Relaxed structures from a DFT study of the coincidence interface of Rh(111) with O-terminated α-quartz SiO2(0001)

They can include metastable forms and reference structures, such as a clean host or a free molecule. Learned potentials proposed many of the starting structures, and made any amorphous part.

A slab (O48Rh55Si20), relaxed in r2SCAN with the first 12 atoms held:
123
Lattice="9.4058 2.3273 0 -6.7184 6.982 0 0 0 30.5097" pbc="T T F"
Si 2.088 1.381 23.343
Si 6.791 2.545 23.343
Si -1.272 4.872 23.343
Si 3.431 6.036 23.343
O -1.445 3.425 23.982
O 3.257 4.589 23.982
O -4.805 6.916 23.982
O -0.102 8.08 23.982
O 1.886 2.464 24.51
O 6.589 3.627 24.51
O -1.473 5.955 24.51
O 3.229 7.118 24.51
Rh -0.54 1.785 6.406
Rh 2.145 1.768 6.396
Rh 4.835 1.776 6.398
Rh -1.892 4.108 6.4
Rh 0.799 4.109 6.4
Rh 3.488 4.11 6.397
Rh 6.177 4.108 6.388
Rh -5.906 6.437 6.407
Rh -3.229 6.432 6.408
Rh -0.548 6.42 6.406
Rh 2.151 6.435 6.401
Rh 4.832 6.436 6.412
Rh 0.798 8.771 6.395
Rh 3.493 1.003 8.546
Rh 2.134 3.327 8.532
Rh 4.832 3.337 8.521
Rh 7.524 3.33 8.547
Rh 6.176 5.655 8.547
Rh 2.142 7.982 8.525
Rh 0.799 1.005 8.566
Rh -0.538 3.339 8.58
Rh 0.801 5.647 8.559
Rh 3.473 5.648 8.576
Rh -4.583 5.652 8.584
Rh -1.873 5.651 8.564
Rh -0.533 7.985 8.565
Rh -1.885 2.546 10.717
Rh 3.503 2.553 10.706
Rh 6.163 2.566 10.72
Rh 8.865 2.554 10.724
Rh -3.225 4.872 10.703
Rh 4.824 4.868 10.724
Rh -4.566 7.214 10.725
Rh -1.884 7.205 10.706
Rh 0.798 7.182 10.703
Rh 3.504 7.18 10.738
Rh 0.787 2.55 10.759
Rh 2.142 4.841 10.776
Rh -0.543 4.851 10.801
Rh 2.133 1.854 12.84
Rh 4.876 1.764 12.881
Rh -1.906 4.128 12.932
Rh 6.192 4.085 12.865
Rh -6.005 6.359 12.893
Rh -0.558 6.43 12.916
Rh 2.17 6.41 12.867
Rh 4.835 6.444 12.897
Rh -3.174 6.459 12.875
Rh 0.796 8.764 12.858
Rh -0.538 1.78 12.959
Rh 0.834 4.133 13.021
Rh 3.518 4.069 12.976
O -3.371 3.756 14.564
Rh -4.728 7.355 14.727
O 4.988 1.495 14.912
O -1.038 2.002 14.871
O 3.902 3.882 14.943
Rh 1.825 7.852 14.935
O 1.067 4.211 15.007
Rh -1.635 6.551 15.433
O 0.344 6.705 15.554
Si 4.16 2.59 15.844
O -3.575 6.162 15.833
O -6.375 6.803 15.756
Si -3.374 4.534 15.982
Si 1.156 5.343 16.117
Si -0.586 1.168 16.152
O 2.812 1.796 16.391
O -1.799 4.671 16.49
O 2.581 6.038 16.522
O 7.555 2.851 16.882
O 5.093 6.249 17.107
O 0.382 1.925 17.175
O 4.992 2.914 17.173
O 0.496 4.883 17.519
Si 1.867 1.662 17.755
Si 3.615 6.171 17.796
Si 6.378 2.625 17.958
Si -1.033 4.694 17.995
O -4.691 7.207 18.442
O -0.259 8.073 18.426
O -1.421 3.3 18.627
O 3.54 4.895 18.726
O 3.271 7.466 18.665
O 2.185 2.763 18.826
O -1.522 5.911 18.919
O 6.487 3.607 19.205
Si -5.5 6.334 19.571
Si 2.67 3.984 19.742
Si -0.931 7.25 19.665
Si -2.263 2.61 19.842
O -0.008 0.18 20.202
O 4.607 1.159 20.287
O -3.431 3.593 20.294
O 1.362 4.721 20.295
O -4.511 5.852 20.735
O 0.164 6.925 20.781
O 3.604 3.487 20.928
O -1.234 2.313 21.02
Si -0.316 1.083 21.544
Si 4.399 2.214 21.529
Si -3.696 4.664 21.498
Si 1.026 5.757 21.514
O 1.083 1.653 22.072
O 5.805 2.768 22.052
O -2.296 5.193 22.074
O 2.403 6.337 22.082
O 0.192 5.013 22.648
O 4.883 6.259 22.648
O 3.572 1.499 22.687
O 8.285 2.612 22.668

A slab (O48Rh51Si20), relaxed in r2SCAN with the first 12 atoms held:
119
Lattice="9.4058 2.3273 0 -6.7184 6.982 0 0 0 30.5097" pbc="T T F"
Si 2.088 1.381 23.343
Si 6.791 2.545 23.343
Si -1.272 4.872 23.343
Si 3.431 6.036 23.343
O -1.445 3.425 23.982
O 3.257 4.589 23.982
O -4.805 6.916 23.982
O -0.102 8.08 23.982
O 1.886 2.464 24.51
O 6.589 3.627 24.51
O -1.473 5.955 24.51
O 3.229 7.118 24.51
Rh 1.786 2.163 7.024
Rh 4.486 2.165 7.035
Rh 7.151 2.169 7.034
Rh -2.245 4.508 7.05
Rh 0.459 4.482 7.037
Rh 3.14 4.496 7.041
Rh 5.823 4.491 7.043
Rh -6.275 6.815 7.021
Rh -3.583 6.84 7.028
Rh -0.905 6.806 7.022
Rh 1.812 6.816 7.026
Rh 4.476 6.809 7.029
Rh -0.906 2.151 7.068
Rh 0.46 1.382 9.202
Rh 3.148 1.394 9.179
Rh -0.898 3.725 9.187
Rh 1.792 3.712 9.172
Rh 4.484 3.7 9.222
Rh 7.151 3.703 9.212
Rh 3.14 6.04 9.21
Rh 5.814 6.04 9.176
Rh -4.927 6.055 9.178
Rh -2.24 6.057 9.199
Rh 0.439 6.056 9.15
Rh -0.917 8.375 9.199
Rh 1.789 8.371 9.156
Rh -2.291 2.916 11.348
Rh 0.426 2.931 11.336
Rh 8.512 2.925 11.325
Rh 1.794 5.248 11.331
Rh -3.593 5.267 11.322
Rh 0.43 7.599 11.317
Rh 1.82 0.618 11.386
Rh 3.139 2.903 11.381
Rh 4.45 5.225 11.392
Rh -0.907 5.269 11.386
Rh -2.241 7.574 11.446
Rh 3.138 7.565 11.361
Rh 5.803 2.91 11.466
Rh 0.404 4.449 13.449
Rh 1.725 2.141 13.485
Rh -0.943 2.204 13.495
Rh 7.289 2.18 13.531
Rh -2.234 4.506 13.466
Rh -6.243 6.812 13.474
Rh 1.784 6.816 13.462
Rh 4.446 6.823 13.498
Rh 5.819 4.372 13.576
Rh 3.047 4.458 13.64
Rh -0.879 6.853 13.571
Rh -3.638 6.861 13.745
O -2.126 7.895 14.78
O 4.405 3.544 14.873
O -3.54 3.81 14.896
O 1.624 4.226 15.142
O 0.535 6.621 15.148
O 2.088 9.079 15.146
O -1.198 2.301 15.45
O -4.31 6.173 15.547
Si 4.599 2.199 15.814
Si 1.24 5.513 16.131
Si -0.447 1.067 16.18
Si -3.6 4.877 16.194
O 1.06 1.536 16.495
O 6 2.488 16.549
O -2.103 5.2 16.659
O 2.571 6.215 16.671
O 3.521 1.882 16.953
O 0.343 4.966 17.332
O 5.043 6.412 17.354
O 8.339 2.847 17.551
Si 2.134 1.522 17.72
Si -1.158 4.854 17.939
Si 6.815 2.522 17.971
Si 3.562 6.167 17.962
O -1.463 3.38 18.483
O -4.636 7.079 18.478
O 3.422 4.726 18.63
O -0.031 8.048 18.611
O 1.865 2.66 18.822
O 6.378 3.679 19.002
O 3.228 7.342 18.986
O -1.424 5.926 19.098
Si -2.295 2.644 19.685
Si 2.513 3.875 19.68
Si -5.471 6.307 19.665
Si -0.853 7.276 19.782
O 0.043 0.197 20.253
O 4.644 1.204 20.281
O -3.447 3.602 20.258
O 1.298 4.753 20.264
O -4.465 5.893 20.843
O -1.264 2.302 20.867
O 3.468 3.415 20.876
O 0.147 6.969 20.987
Si -0.332 1.146 21.519
Si 4.368 2.236 21.518
Si -3.678 4.636 21.501
Si 1.025 5.731 21.546
O 1.043 1.723 22.114
O 5.753 2.814 22.085
O -2.27 5.153 22.069
O 2.421 6.297 22.081
O 8.258 2.679 22.646
O 3.563 1.486 22.678
O 0.22 4.963 22.694
O 4.898 6.233 22.659

A slab (O48Rh51Si20), relaxed in r2SCAN with the first 12 atoms held:
119
Lattice="9.4058 2.3273 0 -6.7184 6.982 0 0 0 30.5097" pbc="T T F"
Si 2.088 1.381 23.343
Si 6.791 2.545 23.343
Si -1.272 4.872 23.343
Si 3.431 6.036 23.343
O -1.445 3.425 23.982
O 3.257 4.589 23.982
O -4.805 6.916 23.982
O -0.102 8.08 23.982
O 1.886 2.464 24.51
O 6.589 3.627 24.51
O -1.473 5.955 24.51
O 3.229 7.118 24.51
Rh 0.167 1.859 6.927
Rh 2.827 1.854 6.912
Rh 5.523 1.861 6.917
Rh -3.888 4.201 6.921
Rh -1.209 4.194 6.916
Rh 1.485 4.189 6.911
Rh 4.179 4.213 6.928
Rh 6.855 4.206 6.914
Rh -5.226 6.525 6.919
Rh -2.548 6.515 6.923
Rh 0.134 6.505 6.925
Rh 2.837 6.523 6.916
Rh 1.468 8.843 6.921
Rh 8.209 3.417 9.048
Rh 1.497 1.091 9.085
Rh 4.173 1.087 9.051
Rh -2.555 3.406 9.063
Rh 0.153 3.429 9.054
Rh 2.839 3.424 9.073
Rh 5.521 3.408 9.061
Rh -1.201 5.744 9.088
Rh 1.495 5.741 9.063
Rh 4.181 5.743 9.091
Rh -3.891 5.751 9.111
Rh 0.151 8.074 9.081
Rh 2.831 8.078 9.054
Rh 0.176 0.298 11.243
Rh -1.191 2.641 11.189
Rh 4.182 2.619 11.213
Rh -2.545 4.974 11.233
Rh -1.217 7.274 11.241
Rh 1.472 7.276 11.234
Rh 1.505 2.617 11.27
Rh 6.886 2.647 11.281
Rh 0.12 4.943 11.274
Rh 2.831 4.948 11.278
Rh 5.534 4.944 11.312
Rh -3.877 7.27 11.31
Rh 4.187 7.277 11.256
Rh 2.864 1.831 13.397
Rh 5.54 1.808 13.353
Rh 0.137 1.91 13.365
Rh -3.945 4.187 13.401
Rh -1.256 4.231 13.394
Rh 1.461 4.182 13.395
Rh 0.125 6.486 13.376
Rh 2.811 6.485 13.389
Rh 1.456 8.788 13.387
Rh 6.874 4.136 13.454
Rh 4.161 4.167 13.468
Rh -5.307 6.616 13.511
O 4.274 1.34 14.837
O -4.006 5.691 14.835
O -2.67 3.657 14.934
O -0.969 1.726 15.064
O 2.742 8.681 15.063
O 1.21 4.137 15.303
O 0.061 6.544 15.3
O 4.02 3.889 15.402
Si -3.407 4.71 16.013
Si -0.204 0.677 16.067
Si 4.431 2.465 16.066
Si 0.977 5.505 16.163
O 2.377 6.222 16.541
O 1.147 1.374 16.581
O 5.955 2.583 16.559
O -2.285 5.419 16.887
O 4.931 6.288 16.94
O 3.575 1.88 17.28
O 8.368 2.529 17.341
O 0.229 5.076 17.515
Si 3.503 6.113 17.711
Si 2.124 1.514 17.884
Si 6.853 2.416 17.902
Si -1.273 4.941 18.078
O -1.566 3.408 18.449
O 3.356 4.698 18.466
O -0.115 7.955 18.547
O -4.597 7.075 18.622
O 3.329 7.283 18.793
O 1.738 2.687 18.91
O 6.553 3.565 18.984
O -1.509 5.902 19.331
Si 2.489 3.941 19.635
Si -2.249 2.577 19.675
Si -5.481 6.184 19.66
Si -0.884 7.308 19.829
O 1.327 4.869 20.243
O 0 0.032 20.26
O 4.643 1.283 20.298
O 5.969 5.778 20.306
O -1.155 2.266 20.802
O 3.489 3.508 20.818
O -4.521 5.727 20.853
O 0.166 7.071 21.015
Si -0.309 1.064 21.487
Si 4.357 2.328 21.514
Si -3.674 4.522 21.515
Si 1.026 5.804 21.545
O 1.066 1.64 22.078
O 5.749 2.873 22.1
O -2.291 5.107 22.079
O 2.429 6.345 22.093
O 8.253 2.669 22.641
O 3.554 1.572 22.675
O 0.209 5.004 22.666
O 4.917 6.147 22.698

A slab (O48Rh51Si20), relaxed in r2SCAN with the first 12 atoms held:
119
Lattice="9.4058 2.3273 0 -6.7184 6.982 0 0 0 30.5097" pbc="T T F"
Si 2.088 1.381 23.343
Si 6.791 2.545 23.343
Si -1.272 4.872 23.343
Si 3.431 6.036 23.343
O -1.445 3.425 23.982
O 3.257 4.589 23.982
O -4.805 6.916 23.982
O -0.102 8.08 23.982
O 1.886 2.464 24.51
O 6.589 3.627 24.51
O -1.473 5.955 24.51
O 3.229 7.118 24.51
Rh -1.21 1.944 6.916
Rh 1.472 1.944 6.916
Rh 4.174 1.96 6.905
Rh 6.846 1.961 6.916
Rh -2.545 4.282 6.896
Rh 0.136 4.302 6.894
Rh 2.844 4.282 6.914
Rh 5.514 4.28 6.899
Rh -3.887 6.629 6.909
Rh -1.212 6.611 6.886
Rh 1.499 6.61 6.897
Rh 4.167 6.602 6.897
Rh 2.817 8.929 6.899
Rh 1.47 3.517 9.025
Rh 0.136 5.837 9.025
Rh 5.521 5.842 9.029
Rh 1.482 8.167 9.05
Rh 0.144 1.176 9.06
Rh 2.84 1.177 9.066
Rh -1.204 3.515 9.058
Rh 4.169 3.505 9.071
Rh 6.858 3.501 9.077
Rh -5.227 5.845 9.052
Rh -2.534 5.837 9.052
Rh 2.834 5.842 9.074
Rh -1.212 8.154 9.076
Rh -2.56 2.695 11.228
Rh 0.125 2.72 11.211
Rh 2.83 2.71 11.219
Rh 4.165 5.033 11.239
Rh -3.883 5.058 11.187
Rh 1.503 5.054 11.206
Rh 0.146 7.402 11.208
Rh 2.833 7.382 11.248
Rh 1.495 0.392 11.259
Rh 5.539 2.724 11.254
Rh 8.2 2.706 11.26
Rh -1.186 5.081 11.287
Rh -2.515 7.375 11.32
Rh -2.525 4.269 13.341
Rh 1.475 6.661 13.327
Rh -1.207 1.938 13.363
Rh 1.452 1.92 13.366
Rh 4.088 1.974 13.374
Rh 0.118 4.239 13.358
Rh 5.558 4.245 13.383
Rh 4.162 6.606 13.374
Rh 2.809 8.917 13.356
Rh 2.741 4.355 13.45
Rh -3.914 6.58 13.466
Rh -1.192 6.562 13.563
O 4.169 3.397 14.915
O 5.61 6.066 14.851
O -1.6 8.12 14.896
O 1.408 4.114 15.029
O 0.404 6.496 15.047
O 2.55 8.839 15.247
O -1.283 1.914 15.293
O -4.07 6.263 15.412
Si 4.672 2.248 16.025
Si 1.143 5.409 16.041
Si -0.352 0.877 16.14
Si -3.645 4.858 16.093
O 1.045 1.603 16.521
O -2.12 4.979 16.575
O 2.496 6.087 16.57
O 5.892 2.892 16.806
O 3.574 1.679 17.027
O 0.301 4.918 17.304
O 4.92 6.553 17.295
O 8.367 2.743 17.517
Si 2.123 1.482 17.737
Si -1.2 4.783 17.9
Si 3.463 6.176 17.884
Si 6.866 2.563 18.068
O -1.439 3.331 18.528
O -4.74 7.037 18.467
O -0.113 8.03 18.516
O 3.437 4.737 18.589
O 1.92 2.639 18.827
O 3.081 7.328 18.934
O -1.494 5.912 19.004
O 6.555 3.596 19.248
Si -5.579 6.263 19.644
Si 2.559 3.873 19.659
Si -0.889 7.241 19.712
Si -2.222 2.658 19.792
O -0.028 0.194 20.259
O 4.633 1.163 20.283
O -3.414 3.605 20.282
O 1.336 4.726 20.256
O 3.531 3.422 20.846
O -4.558 5.836 20.811
O 0.15 6.927 20.886
O -1.182 2.403 20.983
Si -0.322 1.151 21.545
Si 4.383 2.217 21.507
Si -3.699 4.646 21.504
Si 1.028 5.722 21.513
O 1.079 1.693 22.094
O 5.769 2.791 22.077
O -2.306 5.189 22.092
O 2.407 6.302 22.086
O 3.568 1.499 22.682
O 8.27 2.685 22.672
O 0.202 4.971 22.66
O 4.896 6.222 22.663

A slab (O48Rh52Si20), relaxed in r2SCAN with the first 12 atoms held:
120
Lattice="9.4058 2.3273 0 -6.7184 6.982 0 0 0 30.5097" pbc="T T F"
Si 2.088 1.381 23.343
Si 6.791 2.545 23.343
Si -1.272 4.872 23.343
Si 3.431 6.036 23.343
O -1.445 3.425 23.982
O 3.257 4.589 23.982
O -4.805 6.916 23.982
O -0.102 8.08 23.982
O 1.886 2.464 24.51
O 6.589 3.627 24.51
O -1.473 5.955 24.51
O 3.229 7.118 24.51
Rh -1.378 1.792 6.82
Rh 1.328 1.816 6.823
Rh 4.002 1.816 6.829
Rh 6.681 1.804 6.818
Rh -2.712 4.126 6.816
Rh -0.045 4.129 6.825
Rh 2.669 4.14 6.831
Rh 5.347 4.132 6.83
Rh -4.061 6.48 6.841
Rh -1.379 6.472 6.817
Rh 1.346 6.456 6.837
Rh 4.002 6.455 6.827
Rh 2.671 8.788 6.821
Rh -0.015 5.685 8.949
Rh -0.02 1.024 8.967
Rh 2.649 1.035 8.997
Rh -1.36 3.347 8.97
Rh 1.32 3.368 8.975
Rh 4 3.369 9.013
Rh 6.696 3.351 8.984
Rh -5.408 5.685 9.009
Rh -2.715 5.673 8.961
Rh 2.664 5.689 9.009
Rh 5.347 5.681 8.959
Rh -1.374 8.002 8.962
Rh 1.333 8.021 8.959
Rh -0.031 2.556 11.148
Rh 5.358 2.595 11.128
Rh -4.05 4.885 11.122
Rh -1.351 4.867 11.133
Rh 6.685 4.875 11.144
Rh -0.024 7.23 11.104
Rh -2.723 7.251 11.137
Rh 2.687 2.578 11.179
Rh 8.022 2.551 11.187
Rh 1.345 4.9 11.18
Rh 4.017 4.888 11.225
Rh -5.399 7.215 11.2
Rh 2.67 7.204 11.23
Rh -2.679 4.083 13.229
Rh -1.395 6.399 13.168
Rh -1.353 1.78 13.294
Rh 1.332 1.791 13.291
Rh 4.01 1.825 13.301
Rh 6.658 1.841 13.281
Rh -0.036 4.133 13.327
Rh 4.075 6.471 13.321
Rh 2.676 8.783 13.339
Rh 2.582 4.277 13.427
Rh -4.047 6.466 13.394
Rh 1.241 6.54 13.371
O 3.957 3.455 14.737
O 5.526 5.997 14.825
O 5.295 1.437 14.983
O 1.261 4.134 15.037
O -1.341 1.837 15.225
O 2.76 8.841 15.274
O 0.491 6.628 15.407
O -3.61 6.24 15.478
Rh -1.547 6.548 15.593
Si 4.517 2.571 15.973
Si -0.404 0.844 16.113
Si -3.558 4.688 16.054
Si 1.237 5.366 16.135
O -1.943 4.717 16.511
O 0.896 1.66 16.633
O 2.69 5.878 16.583
O 3.469 1.765 16.88
O 5.644 3.233 16.885
O 5.056 6.546 17.349
O 8.167 2.672 17.393
O 0.432 4.858 17.437
Si 2.085 1.538 17.725
Si 3.585 6.142 17.922
Si 6.686 2.639 18.006
Si -1.078 4.659 17.964
O -0.395 8.088 18.35
O -4.703 7.086 18.456
O -1.389 3.236 18.584
O 3.568 4.766 18.734
O 1.983 2.689 18.826
O 3.123 7.365 18.85
O -1.52 5.871 18.918
O 6.552 3.554 19.309
Si -5.555 6.288 19.613
Si -0.947 7.235 19.633
Si 2.612 3.882 19.716
Si -2.224 2.61 19.852
O -0.015 0.206 20.23
O -3.396 3.606 20.277
O 1.364 4.718 20.272
O -2.129 8.071 20.317
O 0.201 6.939 20.708
O -4.551 5.828 20.778
O 3.534 3.379 20.911
O -1.193 2.379 21.046
Si 4.391 2.164 21.538
Si -3.701 4.648 21.501
Si 1.032 5.766 21.479
Si -0.308 1.119 21.556
O 1.099 1.673 22.077
O 5.788 2.753 22.058
O -2.314 5.193 22.092
O 2.4 6.336 22.083
O 0.176 5.042 22.616
O 4.887 6.214 22.642
O 3.587 1.467 22.725
O 8.281 2.647 22.673

A slab (O48Rh53Si20), relaxed in r2SCAN with the first 12 atoms held:
121
Lattice="9.4058 2.3273 0 -6.7184 6.982 0 0 0 30.5097" pbc="T T F"
Si 2.088 1.381 23.343
Si 6.791 2.545 23.343
Si -1.272 4.872 23.343
Si 3.431 6.036 23.343
O -1.445 3.425 23.982
O 3.257 4.589 23.982
O -4.805 6.916 23.982
O -0.102 8.08 23.982
O 1.886 2.464 24.51
O 6.589 3.627 24.51
O -1.473 5.955 24.51
O 3.229 7.118 24.51
Rh 1.449 2.145 6.722
Rh -1.229 2.154 6.747
Rh 4.132 2.163 6.723
Rh 6.816 2.164 6.733
Rh -2.563 4.483 6.717
Rh 0.107 4.486 6.714
Rh 2.792 4.487 6.725
Rh 5.486 4.484 6.727
Rh -3.925 6.819 6.727
Rh -1.24 6.805 6.711
Rh 1.463 6.817 6.726
Rh 4.135 6.803 6.72
Rh 2.793 9.136 6.729
Rh 5.489 6.044 8.845
Rh 0.114 1.373 8.899
Rh 2.8 1.365 8.89
Rh 5.476 1.377 8.87
Rh -1.236 3.717 8.902
Rh 1.441 3.699 8.852
Rh 4.145 3.709 8.879
Rh 6.828 3.706 8.904
Rh -5.264 6.048 8.89
Rh -2.571 6.039 8.871
Rh 0.095 6.038 8.865
Rh 2.803 6.048 8.885
Rh 1.454 8.372 8.873
Rh -2.572 2.924 11.047
Rh 2.784 2.916 11.002
Rh 4.132 5.244 11.046
Rh -3.911 5.259 11.022
Rh 1.445 5.252 10.983
Rh 0.1 7.59 11.024
Rh 1.457 0.597 11.124
Rh 0.097 2.923 11.052
Rh 5.479 2.934 11.073
Rh 8.18 2.927 11.084
Rh -1.235 5.279 11.125
Rh -2.593 7.575 11.11
Rh 2.823 7.585 11.079
Rh 1.455 6.78 13.094
Rh 1.453 2.135 13.212
Rh 4.11 2.2 13.165
Rh 6.821 2.153 13.196
Rh -2.55 4.476 13.192
Rh 0.094 4.478 13.205
Rh 2.764 4.496 13.167
Rh 5.498 4.457 13.216
Rh 4.156 6.791 13.201
Rh -1.213 2.152 13.293
Rh -1.296 6.847 13.337
Rh 2.781 9.121 13.293
Rh -3.955 6.779 13.388
O 5.578 6.137 14.708
O 1.479 4.121 14.807
O 3.874 2.75 15.043
O 1.127 6.593 15.02
O -0.993 2.274 15.254
O -4.064 6.305 15.345
O 2.43 9.048 15.316
O -1.318 7.535 15.443
Rh 0.5 8.33 15.535
Si -3.602 4.89 15.989
Si 1.442 5.276 15.97
Si -0.216 1.175 16.149
Si 4.665 1.873 16.116
O -2.057 4.958 16.428
O 1.265 1.656 16.563
O 6.007 2.784 16.604
O 2.825 5.703 16.623
O 0.385 4.988 17.121
O 5.071 6.597 17.284
O 3.778 1.502 17.379
O 8.416 3.122 17.523
Si -1.115 4.904 17.746
Si 2.227 1.482 17.872
Si 3.681 6.1 17.948
Si 6.924 2.779 18.024
O -1.324 3.528 18.539
O -4.777 7.064 18.58
O 0.044 8.262 18.561
O 3.689 4.75 18.808
O -1.371 6.128 18.756
O 2.005 2.721 18.855
O 3.131 7.304 18.869
O 6.464 3.87 19.075
Si -0.817 7.368 19.64
Si -2.178 2.826 19.735
Si 2.643 3.917 19.742
Si -5.634 6.24 19.688
O 4.67 1.225 20.242
O -3.359 3.768 20.245
O 1.392 4.799 20.225
O -0.124 0.144 20.263
O 0.159 6.957 20.834
O -1.189 2.401 20.92
O -4.653 5.851 20.898
O 3.484 3.411 20.996
Si -0.339 1.157 21.531
Si 4.39 2.192 21.538
Si -3.718 4.692 21.539
Si 1.029 5.76 21.495
O 1.081 1.672 22.069
O 5.783 2.775 22.069
O -2.333 5.239 22.129
O 2.393 6.337 22.101
O 0.179 4.982 22.605
O 4.895 6.179 22.644
O 3.58 1.43 22.686
O 8.268 2.724 22.686

A slab (O48Rh54Si20), relaxed in r2SCAN with the first 12 atoms held:
122
Lattice="9.4058 2.3273 0 -6.7184 6.982 0 0 0 30.5097" pbc="T T F"
Si 2.088 1.381 23.343
Si 6.791 2.545 23.343
Si -1.272 4.872 23.343
Si 3.431 6.036 23.343
O -1.445 3.425 23.982
O 3.257 4.589 23.982
O -4.805 6.916 23.982
O -0.102 8.08 23.982
O 1.886 2.464 24.51
O 6.589 3.627 24.51
O -1.473 5.955 24.51
O 3.229 7.118 24.51
Rh -0.879 1.766 6.586
Rh 1.809 1.754 6.572
Rh 4.493 1.763 6.58
Rh -2.229 4.093 6.574
Rh 0.456 4.096 6.569
Rh 3.153 4.097 6.58
Rh 5.844 4.092 6.574
Rh -3.57 6.419 6.589
Rh -0.888 6.404 6.577
Rh 1.819 6.424 6.575
Rh 4.494 6.42 6.581
Rh 3.159 8.748 6.583
Rh 0.454 8.755 6.577
Rh 0.464 0.986 8.743
Rh 3.147 0.986 8.734
Rh -0.869 3.321 8.75
Rh 1.797 3.312 8.694
Rh 4.482 3.318 8.723
Rh 7.185 3.31 8.735
Rh -2.216 5.64 8.736
Rh 0.469 5.642 8.723
Rh 5.833 5.643 8.716
Rh -0.879 7.969 8.734
Rh 1.808 7.97 8.706
Rh -4.923 5.644 8.771
Rh 3.138 5.647 8.751
Rh -2.221 2.537 10.872
Rh 0.467 2.547 10.93
Rh 3.148 2.535 10.905
Rh 8.522 2.54 10.917
Rh 5.828 2.552 10.891
Rh -0.874 4.847 10.947
Rh 1.822 4.845 10.936
Rh -3.559 4.861 10.875
Rh 4.484 4.86 10.893
Rh -4.914 7.195 10.937
Rh -2.239 7.171 10.895
Rh 0.459 7.18 10.881
Rh 3.164 7.203 10.946
Rh 4.52 1.746 12.999
Rh 1.814 1.774 13.035
Rh -2.22 4.1 13.044
Rh 5.862 4.064 13.033
Rh 1.82 6.419 13.036
Rh 0.458 8.751 13.048
Rh -0.883 1.807 13.09
Rh 0.517 4.139 13.125
Rh -3.621 6.407 13.141
Rh -0.911 6.408 13.069
Rh 4.492 6.41 13.058
Rh 3.199 4.052 13.178
Rh 3.159 8.784 13.189
O 5.853 5.881 14.63
O 4.842 1.502 14.941
O -1.172 1.983 15.042
O 0.818 4.271 15.071
Rh 1.594 7.827 15.099
O 3.596 3.804 15.153
O -6.321 6.789 15.218
O -3.707 6.105 15.251
Rh -1.766 6.615 15.519
O 0.163 6.752 15.828
Si -3.546 4.582 15.895
Si 4.276 2.644 16.015
Si -0.352 1.057 16.054
Si 0.991 5.351 16.218
O -2.021 4.793 16.543
O 2.417 6.068 16.577
O 5.57 3.137 16.839
O 0.779 1.826 16.87
O 3.363 1.769 17.018
O 8.083 2.559 17.082
O 4.912 6.416 17.073
O 0.358 4.802 17.587
Si 3.498 6.094 17.815
Si 2.014 1.541 17.88
Si 6.658 2.56 17.895
Si -1.189 4.686 18.013
O -0.342 8.025 18.347
O -4.764 7.019 18.446
O -1.525 3.239 18.549
O 3.425 4.661 18.527
O 3.181 7.261 18.86
O -1.604 5.887 18.989
O 1.932 2.582 19.081
O 6.617 3.472 19.206
Si -5.55 6.204 19.63
Si 2.596 3.898 19.731
Si -0.968 7.254 19.651
Si -2.258 2.534 19.828
O -0.02 0.104 20.249
O 4.588 1.176 20.281
O 1.39 4.786 20.282
O 5.955 5.809 20.306
O -4.514 5.77 20.768
O 0.157 6.96 20.751
O 3.623 3.515 20.889
O -1.181 2.313 20.979
Si -0.304 1.07 21.545
Si 4.397 2.238 21.52
Si -3.689 4.579 21.502
Si 1.027 5.802 21.503
O 5.808 2.778 22.048
O 1.091 1.646 22.07
O -2.296 5.137 22.062
O 2.4 6.376 22.095
O 0.185 5.05 22.631
O 3.57 1.529 22.683
O 8.284 2.634 22.682
O 4.896 6.195 22.666
